Relaxed point defects in CuInMo3O8 (P63mc)

Each is one defect in a periodic cell, named by the atoms that it adds and removes. Nearby atoms may have rearranged, and its site needn't be the most stable one. Unless it was free, the lattice is the bulk crystal's, which may come from another functional.

In in place of one Cu atom (Cu5In7Mo18O48, charge +2), loosely relaxed in r2SCAN:
78
Lattice="8.6452 4.9913 0 0 9.9826 0 0 0 10.375" pbc="T T T"
In 5.689 6.612 0.144
In 0 6.739 0.144
In 2.954 11.603 0.145
O 1.421 0.843 1.413
O 2.86 3.337 1.413
O 1.441 5.794 1.406
O 4.279 5.795 1.416
O 7.228 5.836 1.406
O 5.789 8.33 1.409
O 0.001 8.369 1.415
O 4.371 10.786 1.407
O 7.207 10.786 1.41
O 2.882 8.317 1.549
O 5.764 13.308 1.55
O 0.002 3.325 1.559
Mo 0.001 1.457 2.63
Mo 4.146 4.241 2.599
Mo 1.62 4.261 2.63
Mo 7.366 4.273 2.595
Mo 2.864 6.456 2.595
Mo 4.504 9.233 2.594
Mo 1.281 9.261 2.599
Mo 7.028 9.251 2.633
Mo 5.782 11.446 2.595
O 5.757 4.887 3.728
O 1.527 7.543 3.728
O 4.231 7.53 3.725
O 2.89 9.878 3.726
O 4.416 12.521 3.726
O 7.12 12.533 3.726
O 1.349 2.548 3.763
O 0.001 4.883 3.761
O 7.298 7.54 3.761
O 2.888 4.995 4.019
O 5.756 9.985 4.018
O 8.644 14.965 4.018
Cu 5.756 6.647 4.765
Cu 0.002 6.664 4.766
Cu 2.897 11.637 4.766
In 0.002 3.326 5.316
In 2.885 8.317 5.272
In 5.765 13.306 5.272
O 0 1.663 6.644
O 1.441 4.159 6.646
O 4.321 4.174 6.576
O 2.894 6.643 6.575
O 1.426 9.143 6.576
O 7.204 9.15 6.643
O 4.325 9.166 6.579
O 5.751 11.635 6.579
O 7.22 14.135 6.576
O 2.869 1.67 6.737
O 5.773 6.661 6.736
O 8.644 11.634 6.737
Mo 2.928 3.542 7.76
Mo 4.174 5.736 7.77
Mo 7.365 5.674 7.76
Mo 1.65 5.757 7.761
Mo 0 8.489 7.77
Mo 5.718 8.531 7.76
Mo 1.277 10.666 7.759
Mo 4.468 10.729 7.772
Mo 6.997 10.746 7.76
O 4.228 2.454 8.917
O 5.775 5.094 8.916
O 1.357 7.424 8.916
O 4.416 7.445 8.915
O 2.87 10.084 8.917
O 7.287 12.417 8.915
O 1.571 2.419 8.978
O 7.075 7.412 8.975
O 8.643 10.131 8.976
O 2.908 5.006 9.177
O -0.001 9.951 9.177
O 5.738 9.996 9.176
In 0 3.326 9.911
Cu 2.883 8.318 9.97
Cu 5.764 13.308 9.97

In in place of one Cu atom (Cu5In7Mo18O48, charge +1, atomic moments summing to 0.9 μB), loosely relaxed in r2SCAN:
78
Lattice="8.6452 4.9913 0 0 9.9826 0 0 0 10.375" pbc="T T T"
In 5.687 6.609 0.136
In 0 6.742 0.135
In 2.959 11.6 0.134
O 1.424 0.845 1.409
O 2.86 3.334 1.409
O 1.438 5.795 1.405
O 4.275 5.794 1.407
O 7.227 5.838 1.405
O 5.787 8.327 1.407
O 0.001 8.373 1.405
O 4.371 10.785 1.405
O 7.208 10.789 1.408
O 0.002 3.325 1.558
O 2.883 8.317 1.554
O 5.764 13.308 1.554
Mo 0.002 1.458 2.629
Mo 4.146 4.242 2.601
Mo 1.618 4.259 2.629
Mo 7.368 4.272 2.596
Mo 2.864 6.455 2.597
Mo 4.503 9.233 2.595
Mo 7.031 9.249 2.633
Mo 1.28 9.26 2.6
Mo 5.781 11.447 2.596
O 5.757 4.888 3.729
O 1.526 7.542 3.729
O 4.232 7.53 3.728
O 2.891 9.881 3.726
O 4.414 12.519 3.727
O 7.121 12.533 3.727
O 1.351 2.546 3.759
O 0.001 4.885 3.759
O 7.296 7.538 3.758
O 2.887 4.994 4.018
O -0.001 9.974 4.017
O 5.758 9.984 4.017
Cu 5.756 6.647 4.773
Cu 0.002 6.663 4.775
Cu 2.897 11.637 4.777
In 0.001 3.325 5.32
In 2.883 8.32 5.281
In 5.764 13.307 5.281
O 1.431 4.156 6.637
O 4.315 4.183 6.557
O 2.895 6.638 6.562
O 8.643 6.662 6.633
O 1.414 9.145 6.552
O 7.209 9.148 6.637
O 4.332 9.17 6.563
O 5.749 11.626 6.562
O 7.225 14.139 6.559
O 2.869 1.669 6.746
O 5.775 6.665 6.741
O 8.641 11.632 6.743
Mo 2.927 3.548 7.765
Mo 4.17 5.735 7.771
Mo 7.374 5.672 7.765
Mo 1.655 5.753 7.764
Mo 5.72 8.538 7.766
Mo 1.269 10.662 7.766
Mo 4.474 10.726 7.778
Mo 6.992 10.742 7.767
Mo 8.644 13.488 7.774
O 4.237 2.456 8.913
O 5.774 5.091 8.916
O 1.361 7.425 8.916
O 4.412 7.446 8.915
O 2.873 10.075 8.913
O 7.282 12.42 8.915
O 1.578 2.415 8.992
O 7.072 7.411 8.987
O 8.644 10.134 8.988
O 2.911 5.008 9.186
O 5.736 9.998 9.188
O 8.644 14.94 9.19
In 0.003 3.324 9.905
Cu 5.764 3.327 9.976
Cu 2.882 8.317 9.976

In in place of one Mo atom (Cu6In7Mo17O48, charge -1, atomic moments summing to 1.9 μB), loosely relaxed in r2SCAN:
78
Lattice="8.6452 4.9913 0 0 9.9826 0 0 0 10.375" pbc="T T T"
In 2.764 1.73 0.094
In 5.782 6.737 0.161
In 8.583 11.587 0.161
O 4.228 10.867 1.285
O 2.941 3.369 1.404
O 1.434 5.78 1.447
O 4.301 5.845 1.369
O 7.237 5.848 1.447
O 1.433 10.741 1.405
O 8.615 13.317 1.368
O 0.217 3.201 1.51
O 5.757 3.405 1.494
O 2.809 8.284 1.494
O 5.647 8.358 1.472
O 7.11 10.895 1.472
Mo 4.34 9.344 2.508
Mo 5.602 11.531 2.508
Mo 0.061 1.404 2.636
Mo 1.696 4.234 2.636
Mo 4.199 4.317 2.585
Mo 2.895 6.47 2.584
In 7.281 9.106 2.589
Mo 1.241 9.178 2.585
Mo 7.37 14.22 2.584
O 1.443 2.493 3.734
O 5.77 4.915 3.737
O 1.509 7.518 3.736
O 4.182 7.558 3.72
O 7.071 12.562 3.719
O 4.396 2.598 3.76
O 2.828 9.865 3.76
O 5.729 10.001 3.8
O 0.199 4.86 3.863
O 7.417 7.378 3.863
O 2.96 5.024 4.02
O 0.009 9.896 4.021
Cu 5.722 6.698 4.744
Cu 8.586 11.66 4.744
Cu 2.886 11.644 4.815
In 0.056 3.295 5.32
In 5.775 3.34 5.291
In 2.875 8.3 5.291
O 0.006 1.63 6.612
O 1.471 4.168 6.614
O 4.328 4.18 6.607
O 2.882 6.647 6.617
O 1.424 9.134 6.607
O 4.331 9.161 6.587
O 7.198 9.153 6.582
O 5.758 11.632 6.586
O 7.21 14.144 6.617
O 0.001 6.653 6.737
O 5.763 6.653 6.737
O 2.885 11.643 6.751
Mo 2.9 3.533 7.783
Mo 1.613 5.73 7.797
Mo 4.161 5.735 7.799
Mo 7.37 5.719 7.796
Mo 5.765 8.517 7.765
Mo 1.271 10.694 7.782
Mo 4.491 10.716 7.783
Mo 7.032 10.712 7.765
Mo 8.64 13.491 7.8
O 4.222 2.443 8.918
O 1.511 2.454 8.894
O 4.418 7.449 8.92
O 7.111 7.446 8.921
O 2.876 10.094 8.917
O 8.633 10.081 8.921
O 7.284 12.412 8.92
O 5.769 5.134 8.958
O 1.319 7.409 8.958
O 2.886 4.99 9.207
O 0.002 9.978 9.206
O 5.771 9.977 9.18
Cu 5.755 3.324 9.919
Cu 2.88 8.325 9.919
Cu 8.602 8.341 9.966

In in place of one Mo atom (Cu6In7Mo17O48, charge -2, atomic moments summing to 0.9 μB), loosely relaxed in r2SCAN:
78
Lattice="8.6452 4.9913 0 0 9.9826 0 0 0 10.375" pbc="T T T"
In 2.742 1.742 0.088
In 5.789 6.75 0.168
In 8.576 11.576 0.168
O 4.232 10.863 1.204
O 2.942 3.374 1.399
O 4.309 5.841 1.368
O 1.429 10.737 1.401
O 8.623 13.311 1.369
O 0.232 3.192 1.514
O 5.755 3.395 1.496
O 1.442 5.784 1.451
O 7.239 5.838 1.451
O 2.815 8.29 1.495
O 5.669 8.366 1.475
O 7.114 10.872 1.471
Mo 4.357 9.395 2.493
Mo 5.567 11.489 2.496
Mo 0.063 1.395 2.641
Mo 1.706 4.236 2.64
Mo 4.205 4.309 2.588
Mo 2.91 6.475 2.587
In 7.291 9.102 2.593
Mo 1.251 9.177 2.59
Mo 7.373 14.205 2.587
O 1.442 2.494 3.729
O 5.773 4.914 3.735
O 1.512 7.514 3.734
O 4.183 7.565 3.721
O 7.063 12.558 3.722
O 4.378 2.587 3.761
O 2.827 9.885 3.765
O 5.764 9.981 3.811
O 0.214 4.86 3.871
O 7.424 7.366 3.872
O 2.971 5.025 4.024
O 0.012 9.886 4.025
Cu 5.719 6.7 4.743
Cu 8.583 11.662 4.743
Cu 2.876 1.667 4.829
In 0.055 3.295 5.323
In 5.764 3.33 5.285
In 2.88 8.312 5.286
O 0 1.627 6.603
O 1.473 4.175 6.603
O 4.326 4.177 6.601
O 7.204 4.159 6.609
O 2.879 6.653 6.602
O 1.424 9.135 6.602
O 4.332 9.169 6.586
O 7.192 9.155 6.572
O 5.752 11.63 6.586
O 5.76 6.654 6.74
O 8.644 11.646 6.739
O 2.878 1.665 6.759
Mo 2.897 3.542 7.784
Mo 1.618 5.733 7.799
Mo 4.158 5.74 7.807
Mo 7.367 5.715 7.799
Mo 5.764 8.519 7.766
Mo 1.263 10.694 7.782
Mo 4.485 10.721 7.791
Mo 7.032 10.712 7.766
Mo 8.636 13.491 7.803
O 4.217 2.448 8.922
O 1.498 2.461 8.888
O 4.418 7.457 8.928
O 7.115 7.451 8.917
O 2.87 10.094 8.918
O 8.631 10.077 8.917
O 7.281 12.411 8.928
O 5.771 5.14 8.97
O 1.314 7.408 8.966
O 2.883 4.995 9.214
O 5.773 9.977 9.18
O 8.643 14.969 9.21
Cu 5.749 3.325 9.922
Cu 2.875 8.329 9.922
Cu 8.596 8.345 9.974
